Relaxed surfaces of PdGe (Pnma)

Miller indices refer to the conventional cell with roughly a = 5.8 Å, b = 3.5 Å, c = 6.3 Å. A slab's termination, or an adsorbate's site, needn't be the most stable one. Unless it was free, the lattice is the bulk crystal's, which may come from another functional.

A (011) slab with O added as an adsorbate (24 Ge, 1 O and 24 Pd atoms), relaxed in RPBE with the first 24 atoms held:
49
Lattice="5.9112 7.346 0 -5.9112 7.346 0 0 0 22.5877" pbc="T T F"
Ge -1.046 4.425 6.015
Ge -1.91 8.098 6.015
Ge 4.002 8.098 6.015
Ge -1.046 11.771 6.015
Pd -0.029 2.21 6.918
Pd -2.926 5.883 6.918
Pd 2.985 5.883 6.918
Pd -0.029 9.556 6.918
Pd -0.071 6.63 7.119
Pd -2.885 10.303 7.119
Pd 3.026 10.303 7.119
Pd -0.071 13.976 7.119
Ge 1.095 4.439 7.814
Ge -4.051 8.112 7.814
Ge 1.861 8.112 7.814
Ge 1.095 11.785 7.814
Ge -1.139 2.812 9.093
Ge -1.817 6.485 9.093
Ge 4.095 6.485 9.093
Ge -1.139 10.158 9.093
Pd 0.027 0.649 9.904
Pd -2.983 4.322 9.904
Pd 2.928 4.322 9.904
Pd 0.027 7.995 9.904
Pd -0.027 4.938 10.179
Pd -2.938 8.624 10.156
Pd 2.983 8.62 10.167
Pd -0.02 12.299 10.152
Ge 1.135 2.776 10.997
Ge -4.089 6.462 10.985
Ge 1.821 6.452 10.989
Ge 1.133 10.141 10.987
Ge -1.851 4.831 12.277
Ge -1.097 8.489 12.252
Ge 4.796 8.506 12.255
Ge -1.858 12.161 12.27
Pd -3.032 9.968 12.942
Pd 0.065 13.664 12.933
Pd 0.082 6.316 12.956
Pd 2.864 10.006 12.95
Pd 0.023 10.704 13.146
Pd 0.018 3.37 13.167
Pd 2.933 7.029 13.17
Pd -2.987 7.058 13.155
Ge 1.907 4.831 14.026
Ge -4.872 8.508 14.046
Ge 1.898 12.182 14.017
Ge 1.121 8.502 14.186
O 0.606 8.66 15.783

A (011) slab with O added as an adsorbate (24 Ge, 1 O and 24 Pd atoms), relaxed in RPBE with the first 24 atoms held:
49
Lattice="5.9112 7.346 0 -5.9112 7.346 0 0 0 22.5877" pbc="T T F"
Ge -1.046 4.425 6.015
Ge -1.91 8.098 6.015
Ge 4.002 8.098 6.015
Ge -1.046 11.771 6.015
Pd -0.029 2.21 6.918
Pd -2.926 5.883 6.918
Pd 2.985 5.883 6.918
Pd -0.029 9.556 6.918
Pd -0.071 6.63 7.119
Pd -2.885 10.303 7.119
Pd 3.026 10.303 7.119
Pd -0.071 13.976 7.119
Ge 1.095 4.439 7.814
Ge -4.051 8.112 7.814
Ge 1.861 8.112 7.814
Ge 1.095 11.785 7.814
Ge -1.139 2.812 9.093
Ge -1.817 6.485 9.093
Ge 4.095 6.485 9.093
Ge -1.139 10.158 9.093
Pd 0.027 0.649 9.904
Pd -2.983 4.322 9.904
Pd 2.928 4.322 9.904
Pd 0.027 7.995 9.904
Pd -2.963 8.613 10.134
Pd -0.027 4.928 10.157
Pd 2.978 8.636 10.159
Pd -0.041 12.307 10.179
Ge 1.142 2.795 11.018
Ge -4.099 6.446 11.003
Ge 1.843 6.437 10.953
Ge 1.123 10.177 10.982
Ge -1.127 8.468 12.214
Ge -1.872 4.817 12.257
Ge 4.802 8.535 12.281
Ge -1.939 12.151 12.391
Pd 0.094 6.308 12.827
Pd -2.987 9.935 12.869
Pd 0.033 13.664 12.945
Pd 2.842 10.012 12.971
Pd 2.954 7.013 13.113
Pd 0.019 3.374 13.157
Pd -2.991 7.032 13.17
Pd 0.003 10.704 13.205
Ge 1.06 8.47 13.977
Ge -4.819 8.583 13.979
Ge 1.876 12.202 14.044
Ge 1.39 5.899 15.025
O 0.974 7.642 15.627

A (011) slab (24 Ge and 24 Pd atoms), relaxed in RPBE with the first 24 atoms held:
48
Lattice="5.9112 7.346 0 -5.9112 7.346 0 0 0 22.5877" pbc="T T F"
Ge -1.046 4.425 6.015
Ge -1.91 8.098 6.015
Ge 4.002 8.098 6.015
Ge -1.046 11.771 6.015
Pd -0.029 2.21 6.918
Pd -2.926 5.883 6.918
Pd 2.985 5.883 6.918
Pd -0.029 9.556 6.918
Pd -0.071 6.63 7.119
Pd -2.885 10.303 7.119
Pd 3.026 10.303 7.119
Pd -0.071 13.976 7.119
Ge 1.095 4.439 7.814
Ge -4.051 8.112 7.814
Ge 1.861 8.112 7.814
Ge 1.095 11.785 7.814
Ge -1.139 2.812 9.093
Ge -1.817 6.485 9.093
Ge 4.095 6.485 9.093
Ge -1.139 10.158 9.093
Pd 0.027 0.649 9.904
Pd -2.983 4.322 9.904
Pd 2.928 4.322 9.904
Pd 0.027 7.995 9.904
Pd -0.026 4.945 10.187
Pd -2.928 8.615 10.18
Pd 2.985 8.614 10.188
Pd -0.026 12.29 10.183
Ge 1.138 2.781 10.989
Ge -4.091 6.454 10.994
Ge 1.819 6.454 11
Ge 1.14 10.127 10.992
Ge -1.855 4.816 12.276
Ge -1.088 8.488 12.275
Ge 4.819 8.49 12.278
Ge -1.855 12.164 12.276
Pd -3.023 9.968 12.949
Pd 0.077 6.296 12.976
Pd 2.888 9.97 12.965
Pd 0.078 13.644 12.965
Pd 0.036 3.376 13.169
Pd -2.978 7.047 13.169
Pd 2.933 7.045 13.178
Pd 0.037 10.721 13.169
Ge 1.92 4.829 14.066
Ge -4.858 8.509 14.063
Ge 1.052 8.508 14.069
Ge 1.917 12.182 14.067

A (011) slab with OH added as an adsorbate (24 Ge, 1 H, 1 O and 24 Pd atoms), relaxed in RPBE with the first 24 atoms held:
50
Lattice="5.9112 7.346 0 -5.9112 7.346 0 0 0 22.5877" pbc="T T F"
Ge -1.046 4.425 6.015
Ge -1.91 8.098 6.015
Ge 4.002 8.098 6.015
Ge -1.046 11.771 6.015
Pd -0.029 2.21 6.918
Pd -2.926 5.883 6.918
Pd 2.985 5.883 6.918
Pd -0.029 9.556 6.918
Pd -0.071 6.63 7.119
Pd -2.885 10.303 7.119
Pd 3.026 10.303 7.119
Pd -0.071 13.976 7.119
Ge 1.095 4.439 7.814
Ge -4.051 8.112 7.814
Ge 1.861 8.112 7.814
Ge 1.095 11.785 7.814
Ge -1.139 2.812 9.093
Ge -1.817 6.485 9.093
Ge 4.095 6.485 9.093
Ge -1.139 10.158 9.093
Pd 0.027 0.649 9.904
Pd -2.983 4.322 9.904
Pd 2.928 4.322 9.904
Pd 0.027 7.995 9.904
Pd -0.035 4.938 10.196
Pd -2.946 8.625 10.158
Pd 2.988 8.621 10.178
Pd -0.023 12.298 10.169
Ge 1.135 2.782 11.005
Ge 1.823 6.445 10.978
Ge -4.09 6.462 10.993
Ge 1.139 10.148 10.96
Ge -1.134 8.49 12.239
Ge -1.867 4.832 12.284
Ge 4.801 8.511 12.275
Ge -1.872 12.162 12.267
Pd 0.055 13.658 12.937
Pd 0.072 6.321 12.968
Pd -3.034 9.976 12.968
Pd 2.859 10.003 12.982
Pd 0.032 10.717 13.136
Pd 0.02 3.389 13.175
Pd 2.935 7.029 13.163
Pd -2.996 7.059 13.176
Ge 1.062 8.498 14.015
Ge 1.912 4.829 14.069
Ge -4.883 8.515 14.066
Ge 1.893 12.201 14.059
O 0.742 8.61 15.814
H 0.463 7.746 16.163

A (011) slab with Pd2 beyond the crystal's formula (30 Ge and 32 Pd atoms), relaxed in r2SCAN:
62
Lattice="5.7636 0 0 0 14.4322 0 0 0 25.6315" pbc="T T F"
Ge 4.73 4.251 7.229
Ge 3.941 0.519 7.375
Ge 3.885 7.985 7.39
Pd 2.903 5.708 8.129
Pd 5.729 2.105 8.154
Pd 0 9.304 8.263
Pd 2.855 12.918 8.35
Pd 2.963 2.808 8.378
Pd 5.652 6.403 8.359
Pd 5.702 13.666 8.544
Pd 2.907 9.97 8.623
Ge 1.057 4.267 9.005
Ge 1.768 7.825 9.048
Ge 1.81 0.691 9.055
Ge 0.951 11.472 9.071
Ge 4.674 2.677 10.3
Ge 3.983 6.297 10.288
Ge 4.706 9.992 10.332
Ge 4.019 13.477 10.382
Pd 2.842 4.17 11.044
Pd 0.033 7.778 11.129
Pd 0.041 0.579 11.166
Pd 2.83 11.403 11.157
Pd 2.904 8.404 11.34
Pd 2.896 1.174 11.39
Pd 5.757 4.786 11.369
Pd 0 12.02 11.527
Ge 1.816 6.283 12.222
Ge 1.108 2.689 12.253
Ge 1.111 9.873 12.29
Ge 1.822 13.518 12.324
Ge 3.941 4.593 13.307
Ge 4.653 8.238 13.341
Ge 4.655 0.99 13.378
Ge 3.948 11.828 13.41
Pd 0 6.091 14.104
Pd 2.867 2.505 14.241
Pd 2.859 9.707 14.292
Pd 0.006 13.325 14.262
Pd 5.723 3.1 14.465
Pd 2.933 6.708 14.474
Pd 5.731 10.333 14.503
Pd 2.921 13.941 14.588
Ge 1.744 4.634 15.25
Ge 1.089 1.002 15.332
Ge 1.058 8.119 15.299
Ge 1.781 11.814 15.344
Ge 3.953 2.988 16.576
Ge 4.813 6.639 16.56
Ge 3.996 10.286 16.583
Ge 4.706 13.844 16.626
Pd 2.857 8.141 17.009
Pd 0.062 4.445 17.088
Pd 2.8 0.871 17.254
Pd 2.908 5.194 17.282
Pd 0.111 11.708 17.272
Pd 0 8.807 17.369
Pd 0.034 1.574 17.477
Pd 2.861 12.403 17.502
Ge 1.878 10.126 18.242
Ge 1.822 3.16 18.256
Ge 1.034 13.86 18.403

A (011) slab with OH added as an adsorbate (12 Ge, 1 H, 1 O and 12 Pd atoms), relaxed in RPBE with the first 14 atoms held:
26
Lattice="5.9112 0 0 0 7.346 0 0 0 22.5877" pbc="T T F"
Ge 4.002 0.752 6.015
Ge 4.865 4.425 6.015
Pd 5.882 2.21 6.918
Pd 2.985 5.883 6.918
Pd 3.026 2.957 7.119
Pd 5.84 6.63 7.119
Ge 1.861 0.766 7.814
Ge 1.095 4.439 7.814
Ge 4.772 2.812 9.093
Ge 4.095 6.485 9.093
Pd 0.027 0.649 9.904
Pd 2.928 4.322 9.904
Pd 2.983 1.271 10.183
Pd 5.884 4.944 10.183
Ge 1.143 2.797 10.978
Ge 1.825 6.448 10.987
Ge 4.778 1.159 12.257
Ge 4.039 4.821 12.284
Pd 2.86 2.651 12.994
Pd 0.065 6.324 12.958
Pd 0.034 3.38 13.147
Pd 2.935 7.029 13.169
Ge 1.061 1.147 14.029
Ge 1.905 4.837 14.081
O 0.788 1.287 15.832
H 0.42 0.466 16.201
